Relaxed point defects in HfSbCo (F-43m)

Each is one defect in a periodic cell, named by the atoms that it adds and removes. Nearby atoms may have rearranged, and its site needn't be the most stable one. Unless it was free, the lattice is the bulk crystal's, which may come from another functional.

Fe in place of one Co atom (Co35FeHf36Sb36, charge -1), relaxed in r2SCAN:
108
Lattice="0 -6.0283 12.0566 12.0566 0 6.0283 -6.0283 12.0566 0" pbc="T T T"
Hf 0.007 0.009 0.009
Sb -3.018 6.035 -0.001
Fe 1.506 1.51 1.51
Co -1.517 4.534 1.503
Sb 0.008 0.008 3.007
Hf 3.01 0.005 3.009
Hf 0.006 3.009 3.01
Sb 3.007 3.004 3.004
Hf -3.014 6.034 3.017
Sb -0.002 6.023 3.013
Hf 3.016 6.019 3.014
Sb -3.014 9.047 3.016
Hf 0.002 9.037 3.016
Sb -0.007 12.052 3.014
Co 1.504 -1.516 4.534
Co -1.517 1.505 4.533
Co 4.533 1.512 4.531
Co 1.512 4.532 4.53
Co -1.507 7.536 4.526
Co 4.521 7.537 4.522
Co 1.507 10.547 4.521
Hf 0.001 0.001 6.021
Sb 3.016 -0.002 6.023
Hf 6.035 0 6.03
Sb 9.046 -0.002 6.027
Hf -3.014 3.018 6.031
Sb -0.001 3.014 6.022
Hf 3.018 3.016 6.02
Sb 6.034 3.016 6.03
Hf 9.052 3.017 6.029
Sb -3.017 6.029 6.032
Hf 0 6.029 6.031
Sb 3.016 6.029 6.03
Hf 6.03 6.034 6.03
Hf -3.013 9.042 6.035
Sb -0.001 9.041 6.028
Hf 3.014 9.042 6.029
Sb 6.027 9.047 6.03
Co 4.526 -1.506 7.536
Co 1.51 1.51 7.533
Co 7.539 1.51 7.537
Co -1.507 4.523 7.536
Co 4.525 4.525 7.537
Co -4.523 7.535 7.54
Co 1.508 7.536 7.537
Co 7.534 7.539 7.538
Co 4.511 10.541 7.541
Sb 3.014 -3.014 9.046
Hf 6.031 -3.013 9.043
Sb -0.002 0.001 9.035
Hf 3.018 0.002 9.038
Sb 6.031 0.001 9.04
Hf 9.053 0.002 9.044
Sb -3.014 3.011 9.041
Hf 0.002 3.013 9.039
Sb 3.015 3.013 9.037
Hf 6.035 3.017 9.043
Sb 9.047 3.017 9.043
Sb 0.001 6.024 9.041
Hf 3.015 6.029 9.044
Sb 6.028 6.032 9.044
Sb 3.011 9.039 9.045
Hf 6.028 9.053 9.047
Hf -0.001 -3.013 9.053
Hf -3.014 6.029 9.054
Co 1.504 -1.496 10.538
Co 7.535 -1.506 10.55
Co -1.506 1.508 10.547
Co 4.524 1.51 10.546
Co -4.519 4.513 10.541
Co 1.509 4.518 10.548
Co -1.498 7.532 10.541
Co 7.534 4.526 10.553
Co 4.519 7.535 10.554
Sb 0.007 -3.023 12.064
Hf 3.008 -3.021 12.064
Sb 6.021 -3.016 12.056
Hf 9.039 -3.014 12.059
Sb 12.053 -3.017 12.063
Hf 0.001 -0.009 12.055
Sb 3.014 -0.006 12.052
Hf 6.03 0.002 12.055
Sb 9.039 -0.003 12.059
Hf -3.014 3.023 12.057
Sb 0.002 3.006 12.053
Hf 3.014 3.01 12.055
Sb 6.026 3.014 12.055
Sb -3.026 6.036 12.068
Hf -0.009 6.026 12.056
Sb 3.008 6.025 12.057
Hf 6.027 6.03 12.063
Co 7.532 -4.522 13.563
Co 4.531 -1.495 13.567
Co 10.546 -1.507 13.565
Co 1.509 1.505 13.562
Co 7.534 1.51 13.564
Co -1.496 4.51 13.56
Co 4.518 4.52 13.563
Hf 6.021 -3.013 15.072
Sb 9.034 -3.014 15.068
Sb 6.029 0.002 15.073
Hf 9.043 0.002 15.071
Sb 3.011 3.009 15.069
Hf 6.026 3.015 15.071
Hf 3.009 6.026 15.071
Sb 6.023 6.026 15.076
Co 10.537 -4.516 16.568
Co 7.536 -1.502 16.579
